Relaxed structures from a DFT study of Ru(cyclo[C(CHCH3)CHCHCHCH])(dmpd) adsorbed on Ru(10-11)

They can include metastable forms and reference structures, such as a clean host or a free molecule. Learned potentials proposed many of the starting structures, and made any amorphous part.

A slab (C14H19Ru97), relaxed in rev-vdW-DF2 with the first 48 atoms held:
130
Lattice="12.7002 0 0 -2.2867 12.4927 0 0 0 25" pbc="T T F"
Ru -0.196 1.928 6
Ru 6.154 1.928 6
Ru 1.54 4.01 6
Ru 7.89 4.01 6
Ru 3.275 6.092 6
Ru 9.625 6.092 6
Ru -1.339 8.174 6
Ru 5.011 8.174 6
Ru 0.396 10.256 6
Ru 6.746 10.256 6
Ru 2.132 12.338 6
Ru 8.482 12.338 6
Ru 2.401 1.528 6.343
Ru 8.751 1.528 6.343
Ru 4.136 3.61 6.343
Ru 10.486 3.61 6.343
Ru -0.478 5.692 6.343
Ru 5.872 5.692 6.343
Ru 1.257 7.774 6.343
Ru 7.607 7.774 6.343
Ru 2.993 9.856 6.343
Ru 9.343 9.856 6.343
Ru -1.622 11.938 6.343
Ru 4.728 11.938 6.343
Ru 4.419 1.61 8.058
Ru 10.769 1.61 8.058
Ru -0.196 3.692 8.058
Ru 6.154 3.692 8.058
Ru 1.54 5.774 8.058
Ru 7.89 5.774 8.058
Ru 3.275 7.856 8.058
Ru 9.625 7.856 8.058
Ru -1.339 9.939 8.058
Ru 5.011 9.939 8.058
Ru 0.396 12.021 8.058
Ru 6.746 12.021 8.058
Ru 0.665 1.21 8.401
Ru 7.015 1.21 8.401
Ru 2.401 3.292 8.401
Ru 8.751 3.292 8.401
Ru 4.136 5.374 8.401
Ru 10.486 5.374 8.401
Ru -0.478 7.456 8.401
Ru 5.872 7.456 8.401
Ru 1.257 9.539 8.401
Ru 7.607 9.539 8.401
Ru 2.993 11.621 8.401
Ru 9.343 11.621 8.401
Ru 2.67 1.304 10.148
Ru 9.027 1.292 10.137
Ru 4.415 3.385 10.147
Ru 10.752 3.381 10.149
Ru -0.199 5.456 10.145
Ru 7.895 7.539 10.129
Ru -1.337 11.718 10.12
Ru 4.994 11.713 10.142
Ru 6.146 5.462 10.151
Ru 1.53 7.545 10.155
Ru 3.266 9.625 10.153
Ru 9.62 9.627 10.177
Ru 5.275 0.883 10.478
Ru 11.622 0.871 10.512
Ru 0.657 2.958 10.489
Ru 7.015 2.985 10.472
Ru 2.396 5.063 10.482
Ru 8.738 5.071 10.49
Ru 4.128 7.149 10.484
Ru 10.476 7.135 10.458
Ru -0.508 9.238 10.491
Ru 5.87 9.234 10.471
Ru 1.274 11.308 10.491
Ru 7.609 11.301 10.505
Ru 7.345 0.979 12.117
Ru 9.054 3.039 12.141
Ru 2.701 3.068 12.142
Ru 4.448 5.128 12.144
Ru 10.795 5.113 12.126
Ru -0.164 7.186 12.129
Ru 6.192 7.183 12.116
Ru 1.535 9.268 12.137
Ru 0.949 0.985 12.182
Ru 7.909 9.325 12.154
Ru 3.246 11.433 12.216
Ru 9.667 11.387 12.226
Ru 3.55 0.639 12.406
Ru 5.273 2.677 12.405
Ru 11.602 2.683 12.419
Ru 0.65 4.742 12.428
Ru 7.009 4.742 12.426
Ru 2.387 6.81 12.427
Ru 8.739 6.82 12.444
Ru -0.44 10.987 12.428
Ru 9.896 0.601 12.484
Ru 4.139 8.839 12.463
Ru 5.816 10.932 12.498
Ru 10.549 8.854 12.554
C -1.853 11.929 13.978
Ru 7.892 10.932 14.125
H 0.668 0.544 14.151
C 9.852 7.728 14.334
C 5.239 9.725 14.29
H -0.843 11.425 14.269
H 4.375 8.972 14.405
C 3.533 11.622 14.358
H 8.757 7.629 14.524
C 4.911 11.135 14.509
H 10.437 6.852 14.632
H 2.817 10.822 14.634
H 6.125 1.262 14.733
C 10.431 9.021 14.692
H 4.431 0.735 14.859
H -0.304 8.121 15.034
C 9.828 11.524 15.01
C 5.476 0.428 15.06
C 6.463 9.451 15.083
C 9.569 10.128 15.24
H 6.805 8.439 15.297
C 6.02 11.691 15.313
H -0.375 9.849 15.44
C -0.948 8.911 15.453
H 8.323 0.224 15.679
H 11.61 1.032 15.677
C 6.751 10.603 15.895
C 11.908 0.06 16.103
H 5.58 0.328 16.158
H 9.247 9.892 16.268
H -1.16 8.666 16.512
H 0.154 0.217 16.657
H 7.309 10.619 16.831
H 8.856 12.243 16.826

A slab (C14H19Ru97), relaxed in rev-vdW-DF2 with the first 48 atoms held:
130
Lattice="12.7002 0 0 -2.2867 12.4927 0 0 0 25" pbc="T T F"
Ru -0.196 1.928 6
Ru 6.154 1.928 6
Ru 1.54 4.01 6
Ru 7.89 4.01 6
Ru 3.275 6.092 6
Ru 9.625 6.092 6
Ru -1.339 8.174 6
Ru 5.011 8.174 6
Ru 0.396 10.256 6
Ru 6.746 10.256 6
Ru 2.132 12.338 6
Ru 8.482 12.338 6
Ru 2.401 1.528 6.343
Ru 8.751 1.528 6.343
Ru 4.136 3.61 6.343
Ru 10.486 3.61 6.343
Ru -0.478 5.692 6.343
Ru 5.872 5.692 6.343
Ru 1.257 7.774 6.343
Ru 7.607 7.774 6.343
Ru 2.993 9.856 6.343
Ru 9.343 9.856 6.343
Ru -1.622 11.938 6.343
Ru 4.728 11.938 6.343
Ru 4.419 1.61 8.058
Ru 10.769 1.61 8.058
Ru -0.196 3.692 8.058
Ru 6.154 3.692 8.058
Ru 1.54 5.774 8.058
Ru 7.89 5.774 8.058
Ru 3.275 7.856 8.058
Ru 9.625 7.856 8.058
Ru -1.339 9.939 8.058
Ru 5.011 9.939 8.058
Ru 0.396 12.021 8.058
Ru 6.746 12.021 8.058
Ru 0.665 1.21 8.401
Ru 7.015 1.21 8.401
Ru 2.401 3.292 8.401
Ru 8.751 3.292 8.401
Ru 4.136 5.374 8.401
Ru 10.486 5.374 8.401
Ru -0.478 7.456 8.401
Ru 5.872 7.456 8.401
Ru 1.257 9.539 8.401
Ru 7.607 9.539 8.401
Ru 2.993 11.621 8.401
Ru 9.343 11.621 8.401
Ru 9.034 1.294 10.141
Ru 10.757 3.376 10.14
Ru -0.194 5.46 10.139
Ru 1.527 7.554 10.143
Ru 3.27 9.622 10.133
Ru -1.338 11.71 10.149
Ru 4.998 11.718 10.117
Ru 2.676 1.29 10.153
Ru 4.408 3.384 10.153
Ru 6.152 5.452 10.152
Ru 7.884 7.552 10.153
Ru 9.603 9.639 10.155
Ru 5.282 0.896 10.471
Ru 11.619 0.901 10.478
Ru 0.632 2.979 10.49
Ru 7.031 2.974 10.481
Ru 2.383 5.061 10.482
Ru 8.752 5.065 10.495
Ru 4.137 7.14 10.481
Ru 10.474 7.143 10.472
Ru -0.499 9.223 10.474
Ru 5.86 9.232 10.49
Ru 1.26 11.301 10.474
Ru 7.581 11.32 10.511
Ru 7.326 0.941 12.137
Ru 0.989 0.951 12.134
Ru 2.705 3.025 12.131
Ru 4.429 5.091 12.131
Ru 10.774 5.137 12.148
Ru -0.177 7.22 12.135
Ru 1.572 9.287 12.14
Ru 3.285 11.366 12.135
Ru 9.664 11.373 12.135
Ru 9.067 3.067 12.175
Ru 6.218 7.134 12.176
Ru 7.9 9.297 12.186
Ru 3.546 0.567 12.425
Ru 5.265 2.626 12.418
Ru 0.69 4.771 12.431
Ru 2.373 6.831 12.408
Ru 10.535 8.931 12.412
Ru -0.464 10.99 12.423
Ru 6.965 4.599 12.475
Ru 8.857 6.869 12.476
Ru 4.097 8.853 12.487
Ru 5.814 10.992 12.473
Ru 9.931 0.546 12.564
Ru 11.705 2.687 12.555
Ru 8.936 4.936 14.037
C 7.627 8.677 14.243
C 6.642 9.779 14.213
C 6.877 7.39 14.272
C 5.445 7.734 14.252
C 5.281 9.195 14.302
H 0.281 5.058 14.47
C 11.847 1.861 14.573
C 10.87 0.774 14.699
C 9.454 0.919 14.669
H 8.974 1.896 14.713
C 11.683 3.286 14.695
H 4.712 7.053 14.687
H 0.175 1.513 14.751
H 1.16 3.486 14.8
H 8.543 8.791 14.831
H 6.864 10.681 14.787
C 7.409 6.158 14.943
H 10.163 11.774 14.86
C 0.247 4.061 15.009
H 4.56 9.65 14.99
H 8.853 0.126 15.122
C 10.433 3.965 15.127
H 6.567 5.457 15.101
H 8.555 11.156 15.301
C 9.202 12.037 15.334
H 10.689 4.888 15.692
H 9.787 3.32 15.755
H 0.275 4.376 16.07
H 9.067 6.985 16.147
C 8.114 6.447 16.279
H 9.412 12.261 16.398
H 8.318 5.521 16.837
H 7.472 7.079 16.922

A slab (C14H19Ru97), relaxed in rev-vdW-DF2 with the first 48 atoms held:
130
Lattice="12.7002 0 0 -2.2867 12.4927 0 0 0 25" pbc="T T F"
Ru -0.196 1.928 6
Ru 6.154 1.928 6
Ru 1.54 4.01 6
Ru 7.89 4.01 6
Ru 3.275 6.092 6
Ru 9.625 6.092 6
Ru -1.339 8.174 6
Ru 5.011 8.174 6
Ru 0.396 10.256 6
Ru 6.746 10.256 6
Ru 2.132 12.338 6
Ru 8.482 12.338 6
Ru 2.401 1.528 6.343
Ru 8.751 1.528 6.343
Ru 4.136 3.61 6.343
Ru 10.486 3.61 6.343
Ru -0.478 5.692 6.343
Ru 5.872 5.692 6.343
Ru 1.257 7.774 6.343
Ru 7.607 7.774 6.343
Ru 2.993 9.856 6.343
Ru 9.343 9.856 6.343
Ru -1.622 11.938 6.343
Ru 4.728 11.938 6.343
Ru 4.419 1.61 8.058
Ru 10.769 1.61 8.058
Ru -0.196 3.692 8.058
Ru 6.154 3.692 8.058
Ru 1.54 5.774 8.058
Ru 7.89 5.774 8.058
Ru 3.275 7.856 8.058
Ru 9.625 7.856 8.058
Ru -1.339 9.939 8.058
Ru 5.011 9.939 8.058
Ru 0.396 12.021 8.058
Ru 6.746 12.021 8.058
Ru 0.665 1.21 8.401
Ru 7.015 1.21 8.401
Ru 2.401 3.292 8.401
Ru 8.751 3.292 8.401
Ru 4.136 5.374 8.401
Ru 10.486 5.374 8.401
Ru -0.478 7.456 8.401
Ru 5.872 7.456 8.401
Ru 1.257 9.539 8.401
Ru 7.607 9.539 8.401
Ru 2.993 11.621 8.401
Ru 9.343 11.621 8.401
Ru 2.671 1.297 10.133
Ru 9.028 1.303 10.139
Ru 4.42 3.378 10.145
Ru -0.211 5.45 10.132
Ru 6.142 5.466 10.143
Ru 7.874 7.55 10.126
Ru 3.265 9.639 10.138
Ru 9.611 9.626 10.117
Ru 10.76 3.387 10.159
Ru 1.53 7.548 10.153
Ru -1.324 11.694 10.18
Ru 5 11.706 10.154
Ru 5.283 0.892 10.491
Ru 11.642 0.897 10.467
Ru 0.664 2.979 10.459
Ru 7.022 2.993 10.498
Ru 2.382 5.07 10.463
Ru 8.743 5.066 10.491
Ru 10.46 7.114 10.496
Ru 4.119 7.159 10.471
Ru -0.5 9.221 10.497
Ru 5.865 9.228 10.47
Ru 1.258 11.313 10.527
Ru 7.6 11.309 10.469
Ru 0.959 0.965 12.119
Ru 7.362 0.962 12.123
Ru 2.703 3.065 12.115
Ru 4.433 5.128 12.124
Ru 6.141 7.231 12.133
Ru 7.888 9.292 12.131
Ru 9.651 11.366 12.131
Ru 9.073 3.008 12.2
Ru 10.805 5.121 12.247
Ru -0.115 7.167 12.195
Ru 1.557 9.278 12.187
Ru 3.298 11.417 12.222
Ru 9.919 0.552 12.41
Ru 11.682 2.601 12.411
Ru 5.295 2.682 12.425
Ru 0.711 4.718 12.416
Ru 6.966 4.747 12.448
Ru 2.438 6.818 12.433
Ru 4.152 8.911 12.413
Ru 5.908 10.979 12.428
Ru 3.55 0.616 12.503
Ru 8.735 6.853 12.493
Ru 10.407 8.91 12.468
Ru -0.387 10.987 12.624
C 9.526 4.396 14.031
Ru -0.587 8.639 14.035
C 8.381 5.34 14.146
C 3.218 11.961 14.338
H 5.991 2.195 14.354
H 9.406 3.351 14.394
C 10.739 5.133 14.411
C 4.524 0.557 14.537
C 3.096 0.463 14.648
H 7.407 4.98 14.566
C 8.913 6.613 14.645
C -0.108 11.813 14.714
H 4.227 12.272 14.653
C 10.336 6.468 14.846
C 0.366 10.45 14.782
H 2.991 11.002 14.818
H 11.602 4.649 14.877
H 1.44 10.289 14.859
H 0.418 0.57 14.978
H 2.623 1.393 14.986
C 5.115 1.871 14.996
H 4.375 2.681 15.062
H 8.311 7.355 15.169
H 10.528 11.332 15.226
C -1.435 12.132 15.38
C 11.187 7.398 15.543
H -0.183 9.868 15.588
H -0.613 6.899 15.943
H 5.591 1.755 15.989
H 9.79 9.002 16.084
H -1.279 12.27 16.467
C 10.496 8.305 16.562
H -1.472 8.905 17.121
H 9.926 7.709 17.296

A slab (C14H19Ru97), relaxed in rev-vdW-DF2 with the first 48 atoms held:
130
Lattice="12.7002 0 0 -2.2867 12.4927 0 0 0 25" pbc="T T F"
Ru -0.196 1.928 6
Ru 6.154 1.928 6
Ru 1.54 4.01 6
Ru 7.89 4.01 6
Ru 3.275 6.092 6
Ru 9.625 6.092 6
Ru -1.339 8.174 6
Ru 5.011 8.174 6
Ru 0.396 10.256 6
Ru 6.746 10.256 6
Ru 2.132 12.338 6
Ru 8.482 12.338 6
Ru 2.401 1.528 6.343
Ru 8.751 1.528 6.343
Ru 4.136 3.61 6.343
Ru 10.486 3.61 6.343
Ru -0.478 5.692 6.343
Ru 5.872 5.692 6.343
Ru 1.257 7.774 6.343
Ru 7.607 7.774 6.343
Ru 2.993 9.856 6.343
Ru 9.343 9.856 6.343
Ru -1.622 11.938 6.343
Ru 4.728 11.938 6.343
Ru 4.419 1.61 8.058
Ru 10.769 1.61 8.058
Ru -0.196 3.692 8.058
Ru 6.154 3.692 8.058
Ru 1.54 5.774 8.058
Ru 7.89 5.774 8.058
Ru 3.275 7.856 8.058
Ru 9.625 7.856 8.058
Ru -1.339 9.939 8.058
Ru 5.011 9.939 8.058
Ru 0.396 12.021 8.058
Ru 6.746 12.021 8.058
Ru 0.665 1.21 8.401
Ru 7.015 1.21 8.401
Ru 2.401 3.292 8.401
Ru 8.751 3.292 8.401
Ru 4.136 5.374 8.401
Ru 10.486 5.374 8.401
Ru -0.478 7.456 8.401
Ru 5.872 7.456 8.401
Ru 1.257 9.539 8.401
Ru 7.607 9.539 8.401
Ru 2.993 11.621 8.401
Ru 9.343 11.621 8.401
Ru 9.053 1.298 10.107
Ru 10.773 3.395 10.139
Ru -0.201 5.463 10.142
Ru 1.53 7.544 10.138
Ru 3.272 9.601 10.102
Ru 2.688 1.283 10.158
Ru 4.418 3.363 10.185
Ru 6.141 5.466 10.157
Ru 7.873 7.557 10.159
Ru 9.601 9.63 10.163
Ru -1.353 11.723 10.159
Ru 4.998 11.712 10.151
Ru 7.031 3.008 10.446
Ru 5.278 0.901 10.502
Ru 11.642 0.897 10.492
Ru 0.673 2.973 10.485
Ru 2.401 5.045 10.485
Ru 8.735 5.083 10.487
Ru 4.121 7.141 10.478
Ru 10.471 7.148 10.477
Ru -0.5 9.232 10.471
Ru 5.842 9.25 10.509
Ru 1.255 11.299 10.467
Ru 7.572 11.32 10.504
Ru 7.389 1.093 12.119
Ru 9.081 3.054 12.104
Ru 4.434 5.137 12.132
Ru 10.794 5.131 12.143
Ru -0.182 7.195 12.134
Ru 6.173 7.199 12.131
Ru 1.542 9.278 12.108
Ru 7.896 9.298 12.148
Ru 3.204 11.251 12.115
Ru 9.635 11.362 12.149
Ru 0.964 0.923 12.172
Ru 2.724 3.024 12.156
Ru 9.925 0.63 12.413
Ru 11.625 2.684 12.41
Ru 0.647 4.748 12.41
Ru 2.374 6.814 12.421
Ru 8.746 6.838 12.424
Ru 10.476 8.901 12.425
Ru -0.503 10.931 12.422
Ru 7.039 4.76 12.461
Ru 3.569 0.473 12.573
Ru 5.366 2.673 12.602
Ru 4.125 8.855 12.573
Ru 5.903 11.091 12.617
Ru 5.974 0.288 13.884
C 2.437 1.703 14.011
H 2.449 2.855 14.055
H 1.392 1.388 14.275
C 6.436 3.365 14.382
H 6.711 4.442 14.565
H 6.773 9.338 14.606
C 5.937 10.042 14.553
H 7.245 2.685 14.665
C 5.058 3.031 14.71
H 4.36 5.095 14.714
C 4.136 8.217 14.665
C 4.539 9.592 14.688
H 2.482 6.805 14.833
H 4.962 7.504 14.792
C 3.437 1.062 14.864
C 6.008 11.402 14.985
H 2.026 8.494 15.142
C 4.745 1.633 15.167
C 3.785 10.74 15.204
H 6.932 11.925 15.228
C 4.24 4.166 15.305
C 2.835 7.762 15.278
H -0.072 11.803 15.287
H 3.164 3.961 15.383
C 4.698 11.799 15.518
H 2.785 10.628 15.618
C 2.903 0.001 15.8
H 5.087 1.391 16.191
H 4.609 4.373 16.328
H 1.421 11.912 16.265
H 2.954 7.563 16.361
H 4.596 12.478 16.369
H 2.339 0.493 16.613

A slab (C14H19Ru97), relaxed in rev-vdW-DF2 with the first 48 atoms held:
130
Lattice="12.7002 0 0 -2.2867 12.4927 0 0 0 25" pbc="T T F"
Ru -0.196 1.928 6
Ru 6.154 1.928 6
Ru 1.54 4.01 6
Ru 7.89 4.01 6
Ru 3.275 6.092 6
Ru 9.625 6.092 6
Ru -1.339 8.174 6
Ru 5.011 8.174 6
Ru 0.396 10.256 6
Ru 6.746 10.256 6
Ru 2.132 12.338 6
Ru 8.482 12.338 6
Ru 2.401 1.528 6.343
Ru 8.751 1.528 6.343
Ru 4.136 3.61 6.343
Ru 10.486 3.61 6.343
Ru -0.478 5.692 6.343
Ru 5.872 5.692 6.343
Ru 1.257 7.774 6.343
Ru 7.607 7.774 6.343
Ru 2.993 9.856 6.343
Ru 9.343 9.856 6.343
Ru -1.622 11.938 6.343
Ru 4.728 11.938 6.343
Ru 4.419 1.61 8.058
Ru 10.769 1.61 8.058
Ru -0.196 3.692 8.058
Ru 6.154 3.692 8.058
Ru 1.54 5.774 8.058
Ru 7.89 5.774 8.058
Ru 3.275 7.856 8.058
Ru 9.625 7.856 8.058
Ru -1.339 9.939 8.058
Ru 5.011 9.939 8.058
Ru 0.396 12.021 8.058
Ru 6.746 12.021 8.058
Ru 0.665 1.21 8.401
Ru 7.015 1.21 8.401
Ru 2.401 3.292 8.401
Ru 8.751 3.292 8.401
Ru 4.136 5.374 8.401
Ru 10.486 5.374 8.401
Ru -0.478 7.456 8.401
Ru 5.872 7.456 8.401
Ru 1.257 9.539 8.401
Ru 7.607 9.539 8.401
Ru 2.993 11.621 8.401
Ru 9.343 11.621 8.401
Ru 2.662 1.313 10.147
Ru 9.023 1.299 10.145
Ru 10.765 3.378 10.139
Ru -0.197 5.434 10.099
Ru 6.135 5.469 10.149
Ru 1.529 7.547 10.125
Ru 3.285 9.62 10.122
Ru 5.012 11.722 10.141
Ru 4.4 3.4 10.16
Ru 7.876 7.553 10.154
Ru 9.625 9.602 10.173
Ru -1.351 11.705 10.183
Ru 10.482 7.114 10.447
Ru 5.249 0.913 10.478
Ru 11.632 0.888 10.504
Ru 0.656 2.952 10.508
Ru 6.998 2.983 10.47
Ru 2.381 5.079 10.496
Ru 8.729 5.062 10.476
Ru 4.099 7.146 10.508
Ru -0.485 9.237 10.481
Ru 5.867 9.229 10.477
Ru 1.244 11.325 10.472
Ru 7.623 11.303 10.484
Ru 7.319 0.969 12.141
Ru 9.028 3.05 12.144
Ru 10.781 5.124 12.119
Ru -0.281 7.136 12.114
Ru 6.176 7.21 12.142
Ru 7.895 9.238 12.136
Ru 3.31 11.381 12.117
Ru 2.703 3.069 12.168
Ru 4.452 5.123 12.2
Ru 1.646 9.405 12.17
Ru 9.595 11.329 12.213
Ru 0.95 0.942 12.287
Ru 3.588 0.607 12.409
Ru 9.858 0.599 12.416
Ru 5.297 2.655 12.416
Ru 11.575 2.685 12.412
Ru 7.021 4.748 12.415
Ru 8.741 6.795 12.418
Ru 4.172 8.957 12.421
Ru 5.856 11.013 12.404
Ru 0.655 4.73 12.537
Ru -0.374 10.966 12.491
Ru 2.4 6.897 12.576
Ru 10.52 8.822 12.6
Ru 0.08 8.618 13.889
C 3.197 5.444 14.134
C 1.623 0.029 14.171
C 2.118 4.415 14.192
H 4.261 5.155 14.328
C 9.503 12.083 14.287
C 0.259 0.482 14.381
C 9.299 10.667 14.419
H -0.468 11.403 14.355
H 10.866 0.159 14.531
H 7.599 9.277 14.536
H 2.375 3.413 14.572
C 0.905 5.111 14.647
C 10.288 9.575 14.611
H 2.409 0.58 14.715
C 2.688 6.678 14.697
H 7.146 11.017 14.658
H 11.828 2.262 14.942
C 7.918 10.27 14.916
C 1.281 6.494 14.983
H 9.841 8.725 15.148
H -1.49 9.889 15.15
H 0.1 4.619 15.196
H 3.295 7.462 15.153
C 0.015 1.683 15.27
H 0.877 2.358 15.294
H 11.223 6.488 15.626
C 0.465 7.472 15.657
H 7.95 10.178 16.019
H 1.062 8.19 16.248
H -0.193 1.345 16.303
C -0.81 7.007 16.333
H -1.362 7.852 16.766
H -0.585 6.305 17.157
